Relaxed structures: P41212 SiO2(001) on I-43d Sc4C3(100)

2 cells of SiO2(001) on 1 of Sc4C3(100), with [110] along [001]; the film is strained by +2.7% and +2.7% in the plane and −1.4% along its normal. The learned potential PET-MAD placed the film on the substrate, for up to three pairs of terminations. DFT then relaxed up to 6 Å on each side of the interface, with the rest of the substrate held and the rest of the film rigid, and the same atoms of each slab alone.

The interface (39 C, 44 O, 52 Sc and 22 Si atoms), relaxed in r2SCAN+rVV10:
157
Lattice="7.1939 0 0 0 7.1939 0 0 0 56" pbc="T T F"
Sc 4.596 5.799 7.057
Sc 6.258 2.552 7.525
C 6.369 4.834 7.6
C 5.186 0.572 7.935
Sc 0.075 6.89 8.203
Sc 3.024 0.51 8.552
C 0.979 1.895 8.558
C 2.951 5.465 8.726
Sc 3.402 3.326 9.161
Sc 0.572 4.153 9.191
C 5.487 3.534 9.933
Sc 5.117 5.691 10.07
Sc 5.674 1.403 10.236
C 0.059 6.432 10.437
C 3.502 1.034 10.609
Sc 1.334 1.522 10.847
Sc 2.224 5.861 10.92
C 1.806 3.689 11.318
Sc 3.946 3.263 11.988
Sc 6.796 3.943 11.971
C 4.542 5.431 12.305
C 6.366 1.784 12.385
Sc 3.958 0.361 12.69
Sc 6.833 6.833 12.69
C 1.798 0 13.228
Sc 1.437 2.16 13.766
Sc 2.16 5.034 13.766
C 3.597 2.698 14.127
C 0 4.496 14.127
Sc 5.757 2.16 14.488
Sc 5.034 5.034 14.488
C 5.395 0 15.027
Sc 3.236 0.361 15.565
Sc 0.361 6.833 15.565
C 0.899 1.798 15.926
C 2.698 5.395 15.926
Sc 3.236 3.236 16.287
Sc 0.361 3.958 16.287
C 5.395 3.597 16.825
Sc 5.757 1.437 17.363
Sc 5.034 5.757 17.363
C 3.597 0.899 17.724
C 0 6.295 17.724
Sc 1.437 1.437 18.085
Sc 2.16 5.757 18.085
C 1.798 3.597 18.623
Sc 3.958 3.236 19.162
Sc 6.833 3.958 19.162
C 6.295 1.798 19.523
C 4.496 5.395 19.523
Sc 3.958 0.361 19.884
Sc 6.833 6.833 19.884
C 1.798 0 20.422
Sc 1.437 2.16 20.96
Sc 2.16 5.034 20.96
C 3.597 2.698 21.321
C 0 4.496 21.321
Sc 5.757 2.16 21.682
Sc 5.034 5.034 21.682
C 5.395 0 22.22
Sc 3.236 0.361 22.758
Sc 0.361 6.833 22.758
C 0.899 1.798 23.12
C 2.698 5.395 23.12
Sc 3.236 3.236 23.481
Sc 0.361 3.958 23.481
C 5.395 3.597 24.019
Sc 5.757 1.437 24.557
Sc 5.034 5.757 24.557
C 3.622 0.871 24.872
C 7.188 6.301 24.893
Sc 1.45 1.388 25.263
Sc 2.148 5.75 25.33
C 1.781 3.568 25.663
Sc 6.818 4.012 26.303
Sc 3.915 3.258 26.378
C 6.302 1.831 26.67
C 4.549 5.359 26.703
Sc 3.994 0.348 27.101
Sc 6.828 6.82 27.136
C 1.831 0.066 27.388
Sc 1.363 2.272 27.993
C 0.082 4.777 28.292
C 3.529 2.638 28.446
Sc 2.147 5.286 28.409
Sc 5.689 2.107 28.838
Sc 5.163 4.911 29.025
C 5.24 7.158 29.112
Sc 2.985 1.001 29.982
C 0.788 1.642 29.998
O 2.05 6.24 30.341
Sc 7.189 6.905 30.285
O 5.804 3.336 30.577
Si 3.409 5.577 31.133
Si 6.983 2.435 31.243
O 3.833 7.097 31.925
O 6.193 1.093 31.998
O 2.736 4.724 32.36
O 0.533 3.166 32.478
Si 4.909 0.655 32.908
Si 1.47 4.236 33.203
O 4.073 1.906 33.529
O 0.499 5.503 33.546
O 5.534 6.944 34.102
O 2.097 3.52 34.512
Si 6.636 5.917 34.707
Si 3.11 2.291 34.789
O 2.225 1.004 35.194
O 5.783 4.637 35.205
O 0.332 6.516 35.925
O 4.049 2.745 36.014
Si 1.653 0.13 36.429
Si 5.25 3.727 36.429
O 6.476 2.781 36.894
O 2.879 6.378 36.894
O 1.163 1.065 37.652
O 4.76 4.662 37.652
Si 0.215 2.29 38.118
Si 3.812 5.887 38.118
O 1.156 3.52 38.581
O 4.753 7.117 38.581
O 6.474 1.798 39.341
O 2.877 5.395 39.341
Si 5.248 0.852 39.807
Si 1.651 4.449 39.807
O 4.022 1.796 40.272
O 0.425 5.393 40.272
O 2.143 3.513 41.029
O 5.739 7.11 41.029
Si 3.09 2.289 41.496
Si 6.687 5.886 41.496
O 2.148 1.061 41.962
O 5.745 4.658 41.962
O 4.024 2.781 42.72
O 0.427 6.378 42.72
Si 1.653 0.13 43.186
Si 5.25 3.727 43.186
O 6.476 2.781 43.651
O 2.879 6.378 43.651
O 1.14 1.044 44.417
O 4.737 4.641 44.417
Si 0.181 2.258 44.886
Si 3.778 5.855 44.886
O 1.111 3.458 45.42
O 4.708 7.055 45.42
O 6.412 1.753 46.075
O 2.815 5.35 46.075
Si 5.257 0.769 46.627
Si 1.66 4.366 46.627
O 4.02 1.636 47.204
O 0.423 5.233 47.204
O 2.31 3.458 47.796
O 5.907 7.055 47.796
Si 3.802 2.952 48.105
Si 0.205 6.549 48.105
O 1.259 0.035 48.945
O 4.856 3.632 48.945

The strained slab of P41212 SiO2(001) alone (44 O and 22 Si atoms), relaxed in r2SCAN+rVV10:
66
Lattice="7.1939 0 0 0 7.1939 0 0 0 33.6" pbc="T T F"
O 1.58 0.465 8.027
Si 0.747 1.318 9.196
O 1.073 2.899 9.245
Si 2.435 6.826 9.196
O 4.021 7.127 9.249
O 6.334 1.177 9.254
O 2.308 5.217 9.261
Si 5.131 0.633 10.204
Si 1.555 4.12 10.197
O 1.543 0.43 10.357
O 0.352 4.934 10.877
O 4.348 1.782 11.018
O 5.804 6.857 11.29
O 2.453 3.496 11.382
Si 6.748 5.766 12
Si 3.243 2.275 12.099
O 5.739 4.697 12.641
O 2.263 1.157 12.704
O 0.49 6.444 13.147
O 4.023 2.843 13.383
Si 1.664 0.147 13.826
Si 5.261 3.744 13.826
O 6.487 2.798 14.291
O 2.89 6.395 14.291
O 1.173 1.082 15.05
O 4.77 4.679 15.05
Si 0.226 2.307 15.515
Si 3.823 5.904 15.515
O 1.167 3.537 15.978
O 4.764 7.133 15.978
O 6.485 1.814 16.738
O 2.888 5.411 16.738
Si 5.259 0.869 17.204
Si 1.662 4.466 17.204
O 4.032 1.813 17.669
O 0.435 5.41 17.669
O 2.153 3.53 18.427
O 5.75 7.127 18.427
Si 3.101 2.306 18.894
Si 6.698 5.903 18.894
O 2.159 1.078 19.359
O 5.755 4.675 19.359
O 4.035 2.798 20.118
O 0.438 6.395 20.118
Si 1.664 0.147 20.583
Si 5.261 3.744 20.583
O 6.487 2.798 21.048
O 2.89 6.395 21.048
O 1.151 1.061 21.814
O 4.748 4.658 21.814
Si 0.191 2.275 22.284
Si 3.788 5.872 22.284
O 1.121 3.475 22.817
O 4.718 7.072 22.817
O 6.422 1.77 23.473
O 2.825 5.367 23.473
Si 5.267 0.786 24.024
Si 1.67 4.383 24.024
O 4.031 1.653 24.601
O 0.434 5.25 24.601
O 2.321 3.475 25.193
O 5.918 7.072 25.193
Si 3.812 2.969 25.502
Si 0.215 6.566 25.502
O 1.27 0.052 26.343
O 4.867 3.649 26.343

The interface (39 C, 44 O, 52 Sc and 22 Si atoms), relaxed in r2SCAN+rVV10:
157
Lattice="7.1939 0 0 0 7.1939 0 0 0 56" pbc="T T F"
Sc 4.596 5.799 7.121
Sc 6.258 2.552 7.589
C 6.369 4.834 7.664
C 5.186 0.572 7.999
Sc 0.075 6.89 8.267
Sc 3.024 0.51 8.617
C 0.979 1.895 8.622
C 2.951 5.465 8.79
Sc 3.402 3.326 9.225
Sc 0.572 4.153 9.255
C 5.487 3.534 9.997
Sc 5.117 5.691 10.134
Sc 5.674 1.403 10.3
C 0.059 6.432 10.501
C 3.502 1.034 10.673
Sc 1.334 1.522 10.912
Sc 2.224 5.861 10.984
C 1.806 3.689 11.382
Sc 6.796 3.943 12.035
Sc 3.946 3.263 12.052
C 6.366 1.784 12.449
C 4.542 5.431 12.369
Sc 3.958 0.361 12.754
Sc 6.833 6.833 12.754
C 1.798 0 13.292
Sc 1.437 2.16 13.83
Sc 2.16 5.034 13.83
C 3.597 2.698 14.191
C 0 4.496 14.191
Sc 5.757 2.16 14.553
Sc 5.034 5.034 14.553
C 5.395 0 15.091
Sc 3.236 0.361 15.629
Sc 0.361 6.833 15.629
C 0.899 1.798 15.99
C 2.698 5.395 15.99
Sc 3.236 3.236 16.351
Sc 0.361 3.958 16.351
C 5.395 3.597 16.889
Sc 5.757 1.437 17.427
Sc 5.034 5.757 17.427
C 3.597 0.899 17.788
C 0 6.295 17.788
Sc 1.437 1.437 18.15
Sc 2.16 5.757 18.15
C 1.798 3.597 18.688
Sc 3.958 3.236 19.226
Sc 6.833 3.958 19.226
C 6.295 1.798 19.587
C 4.496 5.395 19.587
Sc 3.958 0.361 19.948
Sc 6.833 6.833 19.948
C 1.798 0 20.486
Sc 1.437 2.16 21.024
Sc 2.16 5.034 21.024
C 3.597 2.698 21.385
C 0 4.496 21.385
Sc 5.757 2.16 21.746
Sc 5.034 5.034 21.746
C 5.395 0 22.285
Sc 3.236 0.361 22.823
Sc 0.361 6.833 22.823
C 0.899 1.798 23.184
C 2.698 5.395 23.184
Sc 3.236 3.236 23.545
Sc 0.361 3.958 23.545
C 5.395 3.597 24.083
Sc 5.757 1.437 24.621
Sc 5.034 5.757 24.621
C 3.627 0.942 24.964
C 7.177 6.285 24.975
Sc 1.464 1.373 25.276
Sc 2.143 5.729 25.402
C 1.75 3.555 25.895
Sc 3.915 3.229 26.397
Sc 6.793 3.986 26.422
C 4.476 5.403 26.742
C 6.265 1.795 26.852
Sc 3.924 0.341 27.2
Sc 6.847 6.799 27.156
C 1.806 7.156 27.379
Sc 1.355 2.103 27.942
Sc 2.008 5.103 28.437
C 3.59 2.814 28.572
C 7.055 4.744 28.552
Sc 4.883 4.939 28.786
Sc 5.793 2.135 28.965
C 4.925 0.114 29.681
C 0.671 1.572 29.923
Sc 2.942 1.613 30.23
O 3.168 5.241 30.25
Sc 6.926 6.837 30.524
Si 4.136 6.321 30.977
Si 0.355 2.002 31.629
O 5.285 5.531 31.933
O 3.186 0.055 31.965
O 6.731 3.382 31.994
O 6.892 0.68 32.275
O 1.89 2.199 32.332
Si 6.163 4.562 32.926
Si 2.664 1.028 33.163
O 0.179 5.42 33.575
O 3.906 1.779 33.796
O 1.854 0.201 34.247
O 5.311 3.95 34.15
Si 1.016 6.118 34.77
Si 4.73 2.629 34.869
O 2.086 5.034 35.321
O 5.845 1.601 35.4
O 0.111 6.671 35.989
O 3.806 3.145 36.086
Si 6.201 0.519 36.547
Si 2.604 4.116 36.547
O 1.378 3.171 37.012
O 4.975 6.768 37.012
O 6.691 1.455 37.771
O 3.094 5.051 37.771
Si 0.445 2.679 38.236
Si 4.042 6.276 38.236
O 3.101 0.312 38.699
O 6.698 3.909 38.699
O 1.38 2.187 39.459
O 4.977 5.784 39.459
Si 2.606 1.241 39.925
Si 6.202 4.838 39.925
O 3.832 2.185 40.39
O 0.235 5.782 40.39
O 2.114 0.305 41.148
O 5.711 3.902 41.148
Si 4.764 2.678 41.614
Si 1.167 6.275 41.614
O 5.706 1.45 42.08
O 2.109 5.047 42.08
O 3.83 3.171 42.839
O 0.233 6.768 42.839
Si 6.201 0.519 43.304
Si 2.604 4.116 43.304
O 1.378 3.171 43.769
O 4.975 6.768 43.769
O 6.691 1.452 44.532
O 3.094 5.049 44.532
Si 0.466 2.66 44.999
Si 4.063 6.257 44.999
O 3.14 0.292 45.494
O 6.737 3.889 45.494
O 1.387 2.135 46.214
O 4.984 5.732 46.214
Si 2.587 1.191 46.719
Si 6.184 4.788 46.719
O 3.765 2.165 47.251
O 0.168 5.761 47.251
O 2.082 0.193 47.889
O 5.678 3.79 47.889
Si 5.116 2.305 48.103
Si 1.519 5.902 48.103
O 5.796 1.19 48.867
O 2.2 4.787 48.867

The strained slab of P41212 SiO2(001) alone (44 O and 22 Si atoms), relaxed in r2SCAN+rVV10:
66
Lattice="7.1939 0 0 0 7.1939 0 0 0 32" pbc="T T F"
O 6.278 0.834 7.284
O 3.841 0.298 8.509
O 1.529 1.545 8.505
Si 7.114 1.681 8.455
O 6.788 3.262 8.51
O 5.558 5.582 8.511
Si 5.427 7.19 8.452
Si 2.729 1 9.459
Si 6.303 4.487 9.456
O 6.322 0.788 9.614
O 0.309 5.295 10.148
O 3.509 2.143 10.283
O 2.046 0.032 10.539
O 5.391 3.871 10.633
Si 1.109 6.139 11.26
Si 4.614 2.649 11.358
O 2.13 5.08 11.899
O 5.608 1.541 11.96
O 0.182 6.825 12.409
O 3.841 3.221 12.643
Si 6.206 0.534 13.087
Si 2.609 4.131 13.087
O 1.383 3.186 13.552
O 4.98 6.783 13.552
O 6.696 1.47 14.31
O 3.099 5.066 14.31
Si 0.45 2.694 14.775
Si 4.047 6.291 14.775
O 3.106 0.327 15.238
O 6.703 3.924 15.238
O 1.385 2.202 15.998
O 4.982 5.799 15.998
Si 2.611 1.256 16.464
Si 6.208 4.853 16.464
O 3.837 2.2 16.929
O 0.24 5.797 16.929
O 2.119 0.32 17.687
O 5.716 3.917 17.687
Si 4.769 2.693 18.154
Si 1.172 6.29 18.154
O 5.711 1.465 18.619
O 2.114 5.062 18.619
O 3.835 3.185 19.378
O 0.238 6.782 19.378
Si 6.206 0.534 19.844
Si 2.609 4.131 19.844
O 1.383 3.186 20.308
O 4.98 6.783 20.308
O 6.696 1.467 21.071
O 3.099 5.064 21.071
Si 0.472 2.675 21.538
Si 4.069 6.272 21.538
O 3.145 0.307 22.033
O 6.742 3.904 22.033
O 1.393 2.15 22.754
O 4.989 5.747 22.754
Si 2.592 1.206 23.259
Si 6.189 4.803 23.259
O 3.77 2.18 23.79
O 0.173 5.776 23.79
O 2.087 0.208 24.429
O 5.684 3.805 24.429
Si 5.121 2.32 24.642
Si 1.524 5.917 24.642
O 5.802 1.205 25.406
O 2.205 4.802 25.406
